Relaxed crystal structures

Sr4Sb3 (I-43d), relaxed in r2SCAN:
{"group": "I-43d", "cell": {"a": 10.002}, "sites": [["Sr", "16c", 0.0726, 0.0726, 0.0726], ["Sb", "12a", 0.375, 0, 0.25]]}

SrSi2 (I41/amd), relaxed in r2SCAN:
{"group": "I4_1/amd", "origin": 1, "cell": {"a": 4.446, "c": 13.826}, "sites": [["Sr", "4a", 0, 0, 0], ["Si", "8e", 0, 0, 0.4161]]}

Sr7Sb4 (C2/m), relaxed in r2SCAN:
{"group": "C2/m", "cell": {"a": 6.908, "b": 17.955, "c": 6.91, "beta": 92.64}, "sites": [["Sr", "2b", 0, 0.5, 0], ["Sr", "2c", 0, 0, 0.5], ["Sr", "2d", 0, 0.5, 0.5], ["Sr", "8j", 0.2676, 0.3227, 0.7568], ["Sb", "8j", 0.2637, 0.1359, 0.7408]]}
